Relaxed structures from a DFT study of these cases:
- bulk polar (Pca21) Hf0.5Zr0.5O2; ordered alloy, stress-free
- bulk NiAs-type MoN; stress-free
- a shorted capacitor of polar (Pca21) Hf0.5Zr0.5O2 (001) between Mo-ended MoN(0001) electrodes; 8 cation planes thick, ordered alloy, NiAs-type MoN strained to fit the film, abrupt single-domain model

They can include metastable forms, forms that only their symmetry keeps from distorting, and reference structures, such as a clean host or a free molecule. Many lattices were held, and may come from another functional. Learned potentials proposed many of the starting structures, and made any amorphous part.

A periodic stack of film and electrode (8 Hf, 20 Mo, 16 N, 32 O and 8 Zr atoms), relaxed in r2SCAN+rVV10 with its third lattice vector free:
84
Lattice="0.0015 5.0351 0 -5.2453 0 0 0.6523 -0.9834 34.7116" pbc="T T T"
Zr -2.798 2.599 0.08
Hf -0.166 4.944 0.101
O -1.887 0.906 0.729
O -4.517 1.594 0.756
O -1.219 3.546 1.286
O -3.869 4.011 1.289
Zr -2.445 -0.07 2.598
Hf -5.065 2.613 2.591
O -0.664 0.897 3.249
O -3.294 1.657 3.229
O -1.362 3.574 3.825
O -4.007 3.993 3.828
Hf -0.158 -0.095 5.116
Zr -2.779 2.605 5.127
O -1.933 0.863 5.735
O -4.562 1.631 5.761
O -1.215 3.563 6.36
O -3.862 3.99 6.359
Zr -2.438 -0.083 7.648
Hf -5.058 2.617 7.64
O -3.278 1.664 8.249
O -0.651 0.885 8.275
O -1.35 3.566 8.886
O -3.995 3.995 8.888
Hf -0.156 -0.096 10.161
Zr -2.777 2.604 10.171
O -1.942 0.849 10.759
O -4.571 1.646 10.779
O -1.219 3.559 11.414
O -3.864 3.995 11.414
Zr -2.427 -0.083 12.69
Hf 0.195 2.615 12.674
O -3.246 1.694 13.233
O -0.614 0.849 13.258
O -1.327 3.545 13.945
O -3.977 4.003 13.947
Hf -0.175 -0.095 15.179
Zr -2.792 2.598 15.186
O -1.975 0.818 15.657
O -4.598 1.673 15.711
O -1.283 3.544 16.518
O -3.928 4.014 16.517
Zr -2.43 -0.111 17.716
Hf 0.202 2.636 17.683
O -0.854 1.041 18.167
O -3.479 1.501 18.179
Mo -0.96 1.222 20.255
Mo -3.593 1.287 20.281
Mo -2.326 3.738 20.337
Mo 0.332 3.765 20.365
N -2.302 0.329 21.653
N 0.325 0.374 21.667
N -0.984 2.795 21.741
N -3.623 2.812 21.768
Mo -3.618 1.151 23.211
Mo -1 1.158 23.204
Mo -2.298 3.822 23.203
Mo 0.322 3.815 23.21
N -2.304 2.135 24.575
N 0.319 2.138 24.568
N -3.613 -0.387 24.713
N -0.99 -0.388 24.723
Mo -3.612 1.324 26.103
Mo -0.985 1.327 26.1
Mo -2.312 3.631 26.105
Mo 0.32 3.635 26.107
N -2.305 0.312 27.473
N 0.317 0.316 27.485
N -3.615 2.828 27.648
N -0.99 2.832 27.641
Mo -3.616 1.124 29.008
Mo -1.006 1.127 29.003
Mo -2.292 3.832 28.998
Mo 0.327 3.833 28.997
N 0.323 2.119 30.402
N -2.302 2.144 30.454
N -3.613 -0.389 30.561
N -1.001 -0.388 30.566
Mo -3.597 1.257 31.904
Mo -0.99 1.265 31.897
Mo -2.321 3.672 31.919
Mo 0.308 3.691 31.868
O -0.963 2.834 33.445
O -3.628 2.744 33.464
